Relaxed surfaces of LaO2 (C2/m)

Miller indices refer to the conventional cell with roughly a = 6.8 Å, b = 4.1 Å, c = 6.7 Å, beta = 98.0°. A slab's termination, or an adsorbate's site, needn't be the most stable one. Unless it was free, the lattice is the bulk crystal's, which may come from another functional.

A (010) slab (10 La and 20 O atoms), relaxed in r2SCAN:
30
Lattice="6.6843 0 0 0.9279 6.7478 0 0 0 23.8912" pbc="T T F"
O 0.994 0.95 7.911
La 5.375 1.345 7.938
O 3.252 2.879 7.87
O 4.36 3.869 7.87
La 2.237 5.403 7.938
O 6.618 5.798 7.911
La 1.851 2.012 9.832
La 5.761 4.735 9.832
O 3.9 0.488 9.871
O 6.069 2.316 9.875
O 1.543 4.431 9.875
O 3.713 6.26 9.871
O 1.075 1.029 11.946
La 5.338 1.343 11.946
O 3.254 2.876 11.946
O 4.358 3.872 11.946
La 2.274 5.405 11.946
O 6.537 5.719 11.946
O 3.9 0.488 14.02
O 6.069 2.316 14.017
O 1.543 4.431 14.017
O 3.713 6.26 14.02
La 1.851 2.012 14.059
La 5.761 4.735 14.059
O 0.994 0.95 15.98
La 5.375 1.345 15.953
O 3.252 2.879 16.022
O 4.36 3.869 16.022
La 2.237 5.403 15.953
O 6.618 5.798 15.98

A (010) slab with OH added as an adsorbate (1 H, 10 La and 21 O atoms, net moment 1 μB), relaxed in r2SCAN with the first 18 atoms held:
32
Lattice="6.6843 0 0 0.9279 6.7478 0 0 0 23.8912" pbc="T T F"
O 3.252 2.879 6.62
O 4.36 3.869 6.62
O 0.994 0.95 6.661
La 5.375 1.345 6.688
La 2.237 5.403 6.688
O 6.618 5.798 6.661
O 3.9 0.488 8.621
La 1.851 2.012 8.582
O 6.069 2.316 8.625
O 1.543 4.431 8.625
La 5.761 4.735 8.582
O 3.713 6.26 8.621
O 1.075 1.029 10.696
La 5.338 1.343 10.696
O 3.254 2.876 10.696
O 4.358 3.872 10.696
La 2.274 5.405 10.696
O 6.537 5.719 10.696
La 1.772 2.027 12.748
O 6.041 2.344 12.733
O 1.566 4.406 12.73
O 3.893 0.498 12.763
La 5.844 4.723 12.755
O 3.728 6.249 12.753
O 3.8 3.356 14.385
O 0.903 1.046 14.678
O 6.712 5.667 14.721
La 5.272 1.167 14.784
La 2.347 5.585 14.798
O 3.858 3.366 15.72
O 4.348 6.575 15.834
H 4.963 5.842 15.978

A (010) slab with OH added as an adsorbate (1 H, 10 La and 21 O atoms, net moment 1 μB), relaxed in r2SCAN with the first 18 atoms held:
32
Lattice="6.6843 0 0 0.9279 6.7478 0 0 0 23.8912" pbc="T T F"
O 3.252 2.879 6.62
O 4.36 3.869 6.62
O 0.994 0.95 6.661
La 5.375 1.345 6.688
La 2.237 5.403 6.688
O 6.618 5.798 6.661
O 3.9 0.488 8.621
La 1.851 2.012 8.582
O 6.069 2.316 8.625
O 1.543 4.431 8.625
La 5.761 4.735 8.582
O 3.713 6.26 8.621
O 1.075 1.029 10.696
La 5.338 1.343 10.696
O 3.254 2.876 10.696
O 4.358 3.872 10.696
La 2.274 5.405 10.696
O 6.537 5.719 10.696
O 3.874 0.51 12.727
O 6.095 2.33 12.715
O 1.512 4.435 12.733
O 3.732 6.223 12.728
La 1.829 1.969 12.752
La 5.783 4.779 12.76
O 3.795 3.38 14.37
O 1.109 0.812 14.646
O 6.478 5.947 14.713
La 5.603 1.487 14.811
La 2.029 5.298 14.79
O 6.996 3.443 15.476
H 6.425 4.21 15.635
O 3.805 3.406 15.708

A (010) slab (10 La and 20 O atoms), relaxed in r2SCAN with the first 18 atoms held:
30
Lattice="6.6843 0 0 0.9279 6.7478 0 0 0 23.8912" pbc="T T F"
O 3.252 2.879 6.62
O 4.36 3.869 6.62
O 0.994 0.95 6.661
La 5.375 1.345 6.688
La 2.237 5.403 6.688
O 6.618 5.798 6.661
O 3.9 0.488 8.621
La 1.851 2.012 8.582
O 6.069 2.316 8.625
O 1.543 4.431 8.625
La 5.761 4.735 8.582
O 3.713 6.26 8.621
O 1.075 1.029 10.696
La 5.338 1.343 10.696
O 3.254 2.876 10.696
O 4.358 3.872 10.696
La 2.274 5.405 10.696
O 6.537 5.719 10.696
O 6.136 2.306 12.746
O 1.481 4.448 12.745
O 3.902 0.49 12.782
La 1.866 2.024 12.783
La 5.749 4.727 12.791
O 3.718 6.26 12.781
O 3.793 3.376 14.012
O 1.023 0.968 14.729
La 5.393 1.37 14.698
La 2.232 5.386 14.697
O 6.61 5.791 14.729
O 3.874 3.402 15.497

A (010) slab (10 La and 20 O atoms), relaxed in HSE06+D4 with the first 18 atoms held:
30
Lattice="6.6843 0 0 0.9279 6.7478 0 0 0 23.8912" pbc="T T F"
O 3.252 2.879 6.62
O 4.36 3.869 6.62
O 0.994 0.95 6.661
La 5.375 1.345 6.688
La 2.237 5.403 6.688
O 6.618 5.798 6.661
O 3.9 0.488 8.621
La 1.851 2.012 8.582
O 6.069 2.316 8.625
O 1.543 4.431 8.625
La 5.761 4.735 8.582
O 3.713 6.26 8.621
O 1.075 1.029 10.696
La 5.338 1.343 10.696
O 3.254 2.876 10.696
O 4.358 3.872 10.696
La 2.274 5.405 10.696
O 6.537 5.719 10.696
O 3.886 0.484 12.732
O 6.076 2.324 12.727
O 1.536 4.424 12.727
O 3.726 6.264 12.732
La 1.847 2.015 12.772
La 5.765 4.733 12.772
La 5.379 1.336 14.631
La 2.233 5.412 14.631
O 0.986 0.942 14.666
O 3.268 2.88 14.697
O 4.344 3.868 14.697
O 6.626 5.806 14.666

A (010) slab with OH added as an adsorbate (1 H, 10 La and 21 O atoms, net moment 1 μB), relaxed in HSE06+D4 with the first 18 atoms held:
32
Lattice="6.6843 0 0 0.9279 6.7478 0 0 0 23.8912" pbc="T T F"
O 3.252 2.879 6.62
O 4.36 3.869 6.62
O 0.994 0.95 6.661
La 5.375 1.345 6.688
La 2.237 5.403 6.688
O 6.618 5.798 6.661
O 3.9 0.488 8.621
La 1.851 2.012 8.582
O 6.069 2.316 8.625
O 1.543 4.431 8.625
La 5.761 4.735 8.582
O 3.713 6.26 8.621
O 1.075 1.029 10.696
La 5.338 1.343 10.696
O 3.254 2.876 10.696
O 4.358 3.872 10.696
La 2.274 5.405 10.696
O 6.537 5.719 10.696
O 3.876 0.494 12.72
La 1.766 2.032 12.709
O 6.041 2.352 12.696
O 1.564 4.398 12.692
La 5.85 4.716 12.715
O 3.745 6.247 12.71
O 3.787 3.345 14.36
O 0.894 1.033 14.604
La 5.272 1.152 14.713
La 2.342 5.596 14.727
O 6.718 5.674 14.655
O 3.882 3.349 15.672
O 4.343 6.575 15.767
H 4.947 5.846 15.948
